Relaxed surfaces of ScYO4 (Cm)

Miller indices refer to the conventional cell with roughly a = 6.6 Å, b = 3.5 Å, c = 6.0 Å, beta = 96.0°. A slab's termination, or an adsorbate's site, needn't be the most stable one. Unless it was free, the lattice is the bulk crystal's, which may come from another functional.

A (11-1) slab (20 O, 5 Sc and 5 Y atoms), relaxed in r2SCAN with the first 9 atoms held:
30
Lattice="3.787 0 0 1.5617 6.5618 0 0 0 28.2623" pbc="T T F"
O 4.448 3.021 11.787
O 3.677 6.024 12.122
O 2.359 1.939 13.31
O 1.596 4.642 13.795
Sc 4.227 2.731 14.032
Y 3.911 6.435 14.299
O 2.777 4.383 14.617
O 0.444 0.824 14.952
O 4.475 3.302 16.14
O 3.509 5.807 7.859
O 1.053 1.916 8.078
Sc 0.031 0.01 8.478
Y 3.517 3.735 8.634
O 2.261 1.758 8.906
O 1.595 4.605 9.346
O 0.222 0.579 10.498
O 3.287 3.279 10.937
Sc 2.105 1.382 11.179
Y 1.802 5.062 11.478
O 3.696 6.031 16.603
Sc 2.56 4.08 16.815
Y 0.681 1.253 17.171
O 4.901 5.756 17.372
O 2.565 2.21 17.818
O 2.794 4.682 18.847
Sc 4.631 5.43 19.489
O 0.499 0.752 19.613
Y 2.771 2.707 19.999
O 1.87 0.562 20.13
O 0.879 3.689 20.552

A (010) slab (24 O, 6 Sc and 6 Y atoms), relaxed in r2SCAN:
36
Lattice="5.9457 0 0 0.7058 6.6491 0 0 0 24.1947" pbc="T T F"
O 2.247 5.302 7.538
O 3.898 0.23 7.633
Y 3.579 2.357 7.701
O 1.793 3.91 7.746
O 5.763 2.06 7.812
Sc 5.906 0.043 7.967
Y 3.793 5.701 9.313
O 2.071 1.836 9.407
Sc 0.396 3.328 9.382
O 4.209 3.527 9.399
O 1.352 0.576 9.541
O 6.099 5.481 9.506
O 3.819 0.218 11.176
O 5.767 2.15 11.221
Y 3.497 2.398 11.233
O 1.66 3.876 11.19
O 2.384 5.146 11.183
Sc 6.63 6.648 11.282
Sc 6.277 3.323 12.913
O 1.307 0.551 13.004
O 2.032 1.821 13.012
O 4.171 3.543 13.019
O 6.12 5.475 12.974
Y 3.85 5.723 12.961
O 5.746 2.157 14.689
O 1.705 3.9 14.654
Sc 0.043 0.004 14.813
O 3.857 0.203 14.795
O 2.424 5.16 14.787
Y 3.44 2.377 14.882
Sc 6.258 3.368 16.228
O 1.44 0.585 16.449
O 6.116 5.384 16.382
Y 3.932 5.681 16.494
O 4.251 3.555 16.561
O 1.894 1.977 16.657

A (201) slab (20 O, 5 Sc and 5 Y atoms), relaxed in r2SCAN with the first 10 atoms held:
30
Lattice="3.5579 0 0 -1.7789 7.1221 0 0 0 28.3744" pbc="T T F"
O 0 0.441 11.713
O 0 2.871 12.398
O 0 5.478 13.201
O 1.779 1.069 13.707
Y 1.779 6.63 13.888
Sc 0 3.718 14.378
O 1.779 2.305 14.488
O 1.779 4.735 15.174
O 0 0.22 15.976
O 0 2.933 16.482
O 0 1.666 7.77
O 0 4.407 8.195
Y 1.779 2.846 8.335
O 0 5.767 8.78
Sc 0 0.112 9.017
O 1.779 1.02 9.728
O 1.779 3.609 10.426
O 1.779 6.3 10.978
Y 0 4.758 11.063
Sc 1.779 1.887 11.662
Y 1.779 1.375 16.645
Sc 1.779 5.573 17.197
O 0 4.148 17.293
O 0 6.586 17.93
O 1.779 2.144 18.677
O 1.779 4.76 19.419
Y 0 3.223 19.462
Sc 1.779 0.361 19.853
O 1.779 6.064 20.12
O 0 1.329 20.52

A (001) slab (24 O, 6 Sc and 6 Y atoms), relaxed in r2SCAN with the first 20 atoms held:
36
Lattice="3.787 0 0 -0.4445 6.2818 0 0 0 33.0374" pbc="T T F"
O 1.915 0.996 11.927
O -0.201 4.137 11.927
Sc 3.783 0.002 12.328
Sc 1.667 3.143 12.328
O 0.217 1.9 13.562
O 1.888 5.041 13.562
O 2.823 2.528 14.153
O 0.707 5.669 14.153
Y 1.351 1.296 15.55
Y 3.022 4.437 15.55
O 3.232 0.295 16.123
O 1.116 3.436 16.123
O 1.361 1.291 17.84
O 3.032 4.432 17.84
Sc 3.229 0.297 18.24
Sc 1.113 3.438 18.24
O 3.45 2.195 19.475
O 1.334 5.336 19.475
O 2.269 2.823 20.065
O 0.153 5.964 20.065
O 0.715 1.603 7.599
O 3.478 2.171 8.149
O 1.549 5.151 8.698
Y 1.934 0.899 9.626
Y -0.29 4.252 9.567
O 1.635 3.036 10.225
O 0.037 0.069 10.294
Y 2.49 4.725 21.367
Y 0.748 1.6 21.575
O 0.595 3.762 21.906
O 2.641 0.538 22.153
O 2.507 4.51 23.634
O 0.384 1.922 23.932
Sc 0.597 3.895 23.99
Sc 2.988 0.215 24.274
O 0.628 5.809 24.899
